Crystal record: Fe6GaGe (P4/mmm)

The starting structure is a guess, made by putting other elements into another crystal's structure, and relaxing or resizing it with learned potentials.

We optimised the atoms and lattice with plane-wave PBEsol in VASP, keeping the symmetry. We then ran r2SCAN+SOC (VASP) on the result. For comparison we relaxed it with the machine-learned potential SevenNet-0.

Computing times, on virtual CPUs of a shared Intel Xeon server
Method | k-points | One run
PBEsol (VASP) | 11×11×5 | not given
r2SCAN+SOC (VASP) | 11×11×5 | not given
TM (VASP) | 11×11×5 | not given
rSCAN (GPAW) | 11×11×5 | 2.4 min on 8 CPUs
SevenNet-0 | n/a | under 1 s on 1 CPU
PBEsol+DMFT (w2dynamics) | 12×12×6 | not given
One run is the wall time to compute the 8-atom cell from scratch, at fixed geometry with those k-points, plus any analysis of its bands, orbitals and charges, which differs between methods. DMFT's k-points and times are for primitive cells, which can have fewer atoms, and one run covers its bands and all the iterations of its loop.

The anisotropy is the energy with the spins across an axis, as a mean over such directions, less that with them along it. Here that axis is the crystal's main axis of symmetry. It is the spin-orbit part alone, with no dipolar or shape energy, for a perfectly ordered crystal at 0 K, from the magnetic force theorem on a finer k-mesh than the one listed (in the first method, 18×18×9). In tests on 17 metals, PBEsol gave the measured sign for 16, but came within a factor of two for only 10. Bulk Fe6GaGe was computed with parallel spins. At its relaxed geometry under PBEsol, the lower of two antiparallel starts ends about 75 meV per magnetic atom higher, and no other order was tried.

The crystal is tetragonal, P4/mmm (No. 123), with a = 3.593 Å, c = 7.194 Å. Its sites are Fe 1a (0, 0, 0), 1b (0, 0, 1/2), 4i (0, 1/2, 0.251); Ga 1c (1/2, 1/2, 0); Ge 1d (1/2, 1/2, 1/2).

Property | PBEsol | r2SCAN+SOC | SevenNet-0
Formation energy (eV/atom) | −0.148 | n/a | −0.203
Spin moment per atom (μB) | 1.66 | 1.80 | n/a
Volume per atom (Å³) | 11.61 | n/a | 12.14
Magnetocrystalline anisotropy (positive for an easy axis), in meV/atom | −0.004 | n/a | n/a

It has no band gap in PBEsol, and the states at the Fermi level are mainly Fe d. LDA in the program GPAW has no result, as it didn't converge within the allowed steps. Dynamical mean-field theory (PBEsol+DMFT in w2dynamics; U = 6.6 eV and J = 0.82 eV on Fe d) describes the paramagnet at 600 K. Such results depend on U and J. The paramagnet is a metal whose carriers scatter off the localised d electrons of Fe, so no mass enhancement is given. It has unscreened d moments of up to 1.7 μB.

At 0 K, PBEsol finds no imaginary vibration at the zone centre.